Relaxed structures: CdSe/Zn0.1875Cd0.8125Se0.375Te0.625 on Zn0.125Cd0.875Se(001)

Each layer is strained to the substrate's lattice, and an alloy is one quasirandom cell.

Bulk Zn0.1875Cd0.8125Se0.375Te0.625, strained in its (001) plane (13 Cd, 6 Se, 10 Te and 3 Zn atoms), relaxed in r2SCAN+rVV10:
32
Lattice="8.5659 0 0 0 8.5659 0 0 0 13.1592" pbc="T T T"
Zn 4.172 4.309 0.673
Cd 4.254 8.539 0.742
Cd 0.119 4.314 0.874
Cd -0.001 8.527 0.98
Se 2.318 4.284 2.304
Te 6.28 4.302 2.285
Se 6.341 0.002 2.396
Se 2.204 8.562 2.423
Cd 2.208 2.18 3.916
Cd 2.215 6.381 3.911
Cd 6.358 2.093 4.027
Cd 6.366 6.492 4.022
Te 0.043 2.084 5.685
Te 0.044 6.46 5.661
Te 4.233 2.215 5.841
Te 4.249 6.366 5.815
Cd 0.035 4.285 7.393
Zn 4.255 4.308 7.405
Cd 4.176 8.558 7.511
Cd 0.153 8.535 7.551
Te 6.321 4.286 8.991
Te 6.418 0.009 9.145
Te 2.253 4.381 9.1
Se 2.199 8.444 9.258
Cd 2.253 2.088 10.708
Zn 2.266 6.469 10.733
Cd 6.275 2.208 10.846
Cd 6.29 6.371 10.845
Te 0.125 6.451 12.265
Te 0.022 2.11 12.372
Se 4.129 6.336 12.378
Se 4.218 2.236 12.491

A superlattice of the two layers (44 Cd, 33 Se, 15 Te and 4 Zn atoms), relaxed in r2SCAN:
96
Lattice="8.5659 0 0 0 8.5659 0 0 0 38.3097" pbc="T T T"
Cd 0.019 0.012 0.76
Cd 8.562 4.273 0.772
Cd 4.272 0.014 0.875
Cd 4.293 4.273 0.855
Se 2.112 0.006 2.383
Se 6.46 0.004 2.353
Se 2.121 4.278 2.359
Se 6.452 4.279 2.369
Cd 6.44 2.135 3.917
Cd 2.131 2.151 3.924
Cd 2.131 6.416 3.912
Cd 6.439 6.431 3.908
Se 4.286 6.421 5.443
Se 0 2.142 5.479
Se 4.287 2.142 5.451
Se 0.001 6.421 5.471
Cd 0.001 4.284 7.02
Cd 4.284 4.284 7.001
Cd 0.003 8.562 7.015
Cd 4.283 8.562 6.994
Se 6.42 8.562 8.547
Se 2.147 4.281 8.559
Se 6.421 4.281 8.555
Se 2.148 8.563 8.551
Cd 2.137 2.135 10.102
Cd 6.428 2.135 10.096
Cd 2.137 6.426 10.103
Cd 6.428 6.424 10.097
Se 4.285 2.139 11.638
Se 4.285 6.424 11.639
Se 8.562 2.126 11.654
Se 8.562 6.436 11.654
Cd 4.282 4.282 13.18
Cd 8.563 4.282 13.181
Cd 4.295 8.564 13.181
Cd 8.55 8.564 13.229
Se 2.141 4.284 14.722
Se 6.421 4.283 14.727
Se 2.162 8.564 14.734
Se 6.399 8.565 14.776
Cd 2.162 2.143 16.268
Cd 6.396 2.164 16.301
Cd 2.16 6.422 16.274
Cd 6.397 6.401 16.303
Se 0.009 2.105 17.784
Se 0.007 6.459 17.796
Se 4.263 2.248 17.875
Se 4.264 6.324 17.884
Cd 4.285 0.008 19.315
Cd 0.071 4.276 19.271
Zn 4.217 4.283 19.263
Cd 8.556 0.005 19.388
Se 2.259 4.276 20.752
Te 6.325 4.267 20.83
Se 2.163 0.007 20.886
Se 6.397 0.022 20.909
Cd 2.183 2.187 22.385
Cd 2.19 6.379 22.36
Cd 6.397 6.497 22.504
Cd 6.389 2.076 22.573
Te 0.068 2.077 24.213
Te 0.057 6.46 24.158
Te 4.214 2.211 24.307
Te 4.243 6.363 24.252
Cd 0.039 4.291 25.888
Zn 4.253 4.311 25.855
Cd 4.179 8.544 25.964
Cd 0.156 8.52 26.056
Te 6.307 4.29 27.454
Te 6.405 0.011 27.619
Te 2.268 4.39 27.569
Se 2.217 8.444 27.731
Cd 2.255 2.095 29.168
Zn 2.268 6.472 29.2
Cd 6.267 2.217 29.314
Cd 6.279 6.37 29.31
Te 0.124 6.44 30.71
Te 0.022 2.12 30.824
Se 4.122 6.339 30.845
Se 4.21 2.235 30.961
Zn 4.142 4.312 32.292
Cd 4.246 8.538 32.372
Cd 0.13 4.319 32.494
Cd 0.001 8.522 32.564
Se 2.312 4.295 33.949
Te 6.271 4.325 33.864
Se 2.184 8.556 34.039
Se 6.356 8.551 33.988
Cd 2.199 2.166 35.538
Cd 6.375 2.106 35.563
Cd 2.203 6.401 35.561
Cd 6.377 6.484 35.628
Te 0.01 2.15 37.273
Te 0.023 6.42 37.305
Te 4.278 2.135 37.387
Te 4.268 6.435 37.422
